Relaxed point defects in LaMg10Pd2 (Fmmm)

Each is one defect in a periodic cell, named by the atoms that it adds and removes. Nearby atoms may have rearranged, and its site needn't be the most stable one. Unless it was free, the lattice is the bulk crystal's, which may come from another functional.

One Mg vacancy (La4Mg39Pd8), relaxed in r2SCAN:
51
Lattice="11.4326 0 0 5.7163 6.8825 -7.2391 -22.8651 0 14.4783" pbc="T T T"
Mg 8.565 5.486 -5.524
Mg 14.284 5.467 -5.544
Mg 5.715 4.673 -4.611
Mg 11.43 4.688 -4.61
Pd 1.427 6.881 -3.623
Mg 2.887 4.693 -2.673
Mg 8.606 4.675 -2.63
Mg 0.068 5.414 -1.697
Mg 5.717 5.452 -1.71
La 5.682 0.03 0
Mg -1.242 3.359 0
Mg 7.145 3.441 0
Mg 4.1 3.524 0
La -2.824 6.853 0
Mg -2.859 1.431 1.71
Mg 2.79 1.468 1.697
Mg 0.068 5.414 1.697
Mg -5.716 5.452 1.71
Mg -5.748 2.207 2.63
Mg -2.826 4.675 2.63
Mg -0.029 2.19 2.673
Mg 2.887 4.693 2.673
Pd -1.429 0 3.62
Pd 1.431 0.001 3.623
Pd 4.287 0 3.62
Pd -10.005 6.881 3.623
Mg -8.572 2.195 4.61
Mg -2.857 2.209 4.611
Mg -5.718 4.673 4.611
Mg -0.003 4.688 4.61
Mg -5.707 1.397 5.524
Mg 0.007 1.416 5.544
Mg -8.581 5.467 5.544
Mg -2.867 5.486 5.524
La -2.826 0.049 7.239
Mg -10.003 3.441 7.239
Mg -7.143 3.424 7.239
Mg -4.287 3.441 7.239
Mg -12.864 3.459 7.239
La -5.749 6.834 7.239
Mg -11.426 1.416 8.934
Mg -5.707 1.397 8.954
Mg -14.289 2.209 9.868
Mg -8.572 2.195 9.868
Pd -12.862 0 10.859
Pd -10.002 0.001 10.855
Pd -7.145 0 10.859
Mg -17.181 2.207 11.848
Mg -11.461 2.19 11.805
Mg -14.291 1.431 12.769
Mg -20.075 1.468 12.781

One Pd vacancy (La4Mg40Pd7), relaxed in r2SCAN:
51
Lattice="11.4326 0 0 5.7163 6.8825 -7.2391 -22.8651 0 14.4783" pbc="T T T"
Mg 8.591 5.454 -5.52
Mg 14.287 5.464 -5.534
Mg 5.678 4.672 -4.622
Mg 11.427 4.676 -4.602
Mg 2.864 4.676 -2.637
Mg 8.613 4.672 -2.617
Mg 0.004 5.464 -1.705
Mg 5.699 5.454 -1.719
Mg -1.429 3.441 0
Mg 1.427 3.421 0.008
Mg 4.287 3.441 0
Mg 7.147 3.461 -0.008
Mg -2.862 1.419 1.705
Mg 2.875 1.429 1.719
Mg -5.721 5.457 1.732
Mg 0.009 5.462 1.715
Mg -5.722 2.207 2.637
Mg -0.038 2.21 2.617
Mg -2.853 4.663 2.638
Mg 2.85 4.657 2.639
Pd -4.287 0 3.62
Pd -1.41 0 3.622
Pd 4.268 0 3.617
Mg -8.536 2.21 4.622
Mg -2.852 2.207 4.602
Mg -5.722 4.663 4.601
Mg 0.008 4.657 4.6
Mg -5.713 1.419 5.534
Mg -0.017 1.429 5.52
Mg -8.584 5.462 5.524
Mg -2.853 5.457 5.507
La -2.851 0 7.246
Mg -12.862 3.441 7.239
Mg -10.002 3.421 7.231
Mg -7.145 3.441 7.239
Mg -4.289 3.461 7.247
La -8.544 0 7.309
Mg -11.438 1.426 8.971
Mg -5.707 1.42 8.955
Mg -14.299 2.226 9.878
Mg -8.569 2.22 9.877
Pd -15.72 0 10.859
Pd -12.866 0 10.866
Pd -10.003 0 10.859
Pd -7.141 0 10.851
Mg -17.141 2.226 11.839
Mg -11.438 2.22 11.84
Mg -20.002 1.426 12.747
Mg -14.3 1.42 12.763
La -11.463 0 14.408
La -17.156 0 14.472
